Relaxed surfaces of FeZn (P4/nmm)

Miller indices refer to the conventional cell with roughly a = 2.9 Å, c = 6.0 Å. A slab's termination, or an adsorbate's site, needn't be the most stable one. Unless it was free, the lattice is the bulk crystal's, which may come from another functional.

A (001) slab (4 Fe and 4 Zn atoms), relaxed in r2SCAN:
8
Lattice="2.9854 0 0 0 2.9854 0 0 0 24.0703" pbc="T T F"
Zn 0.746 0.746 7.13
Fe 2.239 2.239 8.559
Fe 0.746 0.746 9.776
Zn 2.239 2.239 11.253
Zn 0.746 0.746 12.817
Fe 2.239 2.239 14.294
Fe 0.746 0.746 15.511
Zn 2.239 2.239 16.941

A (001) slab with N added as an adsorbate (20 Fe, 1 N and 20 Zn atoms, net moment 0.9 μB), relaxed in r2SCAN with the first 20 atoms held:
41
Lattice="2.9854 5.9709 0 -5.9709 2.9854 0 0 0 24.0703" pbc="T T F"
Zn -5.225 3.732 5.88
Zn -2.239 3.732 5.88
Zn 0.746 3.732 5.88
Zn -2.239 6.717 5.88
Zn 0.746 6.717 5.88
Fe -3.732 2.239 7.309
Fe -0.746 2.239 7.309
Fe -3.732 5.225 7.309
Fe -0.746 5.225 7.309
Fe 2.239 5.225 7.309
Fe -5.225 3.732 8.526
Fe -2.239 3.732 8.526
Fe 0.746 3.732 8.526
Fe -2.239 6.717 8.526
Fe 0.746 6.717 8.526
Zn -3.732 2.239 10.003
Zn -0.746 2.239 10.003
Zn -3.732 5.225 10.003
Zn -0.746 5.225 10.003
Zn 2.239 5.225 10.003
Zn -5.224 3.731 11.581
Zn -2.226 3.738 11.56
Zn 0.726 3.683 11.587
Zn 0.734 6.712 11.56
Zn -2.22 6.766 11.589
Fe -0.747 5.225 13.014
Fe -0.795 2.145 13.063
Fe -3.683 2.334 13.064
Fe -3.69 5.208 13.121
Fe 2.194 5.24 13.12
Fe -5.228 3.731 14.312
N -3.733 6.717 14.333
Fe -2.134 3.767 14.375
Fe 0.638 6.685 14.376
Fe 0.396 3.688 14.476
Fe -1.892 6.759 14.479
Zn -0.837 2.063 15.83
Zn -3.644 2.417 15.829
Zn -3.701 5.112 15.839
Zn 2.199 5.338 15.84
Zn -0.744 5.224 16.001

A (001) slab with O added as an adsorbate (20 Fe, 1 O and 20 Zn atoms, net moment 1 μB), relaxed in r2SCAN with the first 20 atoms held:
41
Lattice="2.9854 5.9709 0 -5.9709 2.9854 0 0 0 24.0703" pbc="T T F"
Zn -5.225 3.732 5.88
Zn -2.239 3.732 5.88
Zn 0.746 3.732 5.88
Zn -2.239 6.717 5.88
Zn 0.746 6.717 5.88
Fe -3.732 2.239 7.309
Fe -0.746 2.239 7.309
Fe -3.732 5.225 7.309
Fe -0.746 5.225 7.309
Fe 2.239 5.225 7.309
Fe -5.225 3.732 8.526
Fe -2.239 3.732 8.526
Fe 0.746 3.732 8.526
Fe -2.239 6.717 8.526
Fe 0.746 6.717 8.526
Zn -3.732 2.239 10.003
Zn -0.746 2.239 10.003
Zn -3.732 5.225 10.003
Zn -0.746 5.225 10.003
Zn 2.239 5.225 10.003
Zn -5.214 3.703 11.606
Zn -2.249 3.723 11.555
Zn 0.742 3.73 11.552
Zn -2.261 6.741 11.561
Zn 0.764 6.726 11.562
Fe -0.733 2.226 13.041
Fe -3.739 5.229 13.039
Fe -0.747 5.255 12.986
Fe -3.715 2.214 13.067
Fe 2.22 5.22 13.069
Fe 0.705 3.726 14.214
Fe -2.192 3.759 14.191
Fe -2.26 6.692 14.252
Fe 0.756 6.733 14.295
Fe -5.167 3.712 14.374
Zn -0.857 2.326 15.694
Zn 2.063 5.123 15.699
Zn -0.754 5.236 15.672
Zn -3.624 2.081 15.8
Zn -3.593 5.355 15.791
O -4.606 3.731 16.208
